Relaxed structures from a DFT study of perovskite SrSnO3; (110) film at -2% biaxial strain

They can include metastable forms, forms that only their symmetry keeps from distorting, and reference structures, such as a clean host or a free molecule. Many lattices were held, and may come from another functional. Learned potentials proposed many of the starting structures, and made any amorphous part.

A crystal, started in the perovskite structure (SrSnO3), loosely relaxed in PBEsol while clamped as a (110) film:
{"group": "P-1", "cell": {"a": 5.656, "b": 5.661, "c": 8.059, "alpha": 88.55, "beta": 88.61, "gamma": 88.92}, "sites": [["O", "2i", 0.0736, 0.4797, 0.7494], ["O", "2i", 0.2095, 0.21, 0.4582], ["O", "2i", 0.2145, 0.215, 0.042], ["O", "2i", 0.2854, 0.7139, 0.0364], ["O", "2i", 0.29, 0.7116, 0.4635], ["O", "2i", 0.4265, 0.9885, 0.7507], ["Sn", "1c", 0, 0.5, 0], ["Sn", "1d", 0.5, 0, 0], ["Sn", "1f", 0.5, 0, 0.5], ["Sn", "1g", 0, 0.5, 0.5], ["Sr", "2i", 0.0073, 0.9683, 0.2517], ["Sr", "2i", 0.4935, 0.4675, 0.2483]]}

A crystal, started in the perovskite structure (SrSnO3), relaxed in PBEsol while clamped as a (110) film:
{"group": "Pnma", "cell": {"a": 5.826, "b": 7.927, "c": 5.605}, "sites": [["O", "4c", 0.0218, 0.75, 0.0775], ["O", "8d", 0.2135, 0.5403, 0.7112], ["Sn", "4a", 0, 0, 0], ["Sr", "4c", 0.0401, 0.25, 0.4898]]}

A crystal, started in the perovskite structure (SrSnO3), relaxed in r2SCAN+rVV10 while clamped as a (110) film:
{"group": "Pnma", "cell": {"a": 5.805, "b": 7.913, "c": 5.596}, "sites": [["O", "4c", 0.0173, 0.75, 0.0714], ["O", "8d", 0.2166, 0.5372, 0.7147], ["Sn", "4a", 0, 0, 0], ["Sr", "4c", 0.0345, 0.25, 0.4914]]}

A crystal, started in the perovskite structure (SrSnO3), relaxed in LDA while clamped as a (110) film:
{"group": "Pnma", "cell": {"a": 5.775, "b": 7.851, "c": 5.552}, "sites": [["O", "4c", 0.0221, 0.75, 0.0782], ["O", "8d", 0.2133, 0.5406, 0.7108], ["Sn", "4a", 0, 0, 0], ["Sr", "4c", 0.0411, 0.25, 0.4894]]}
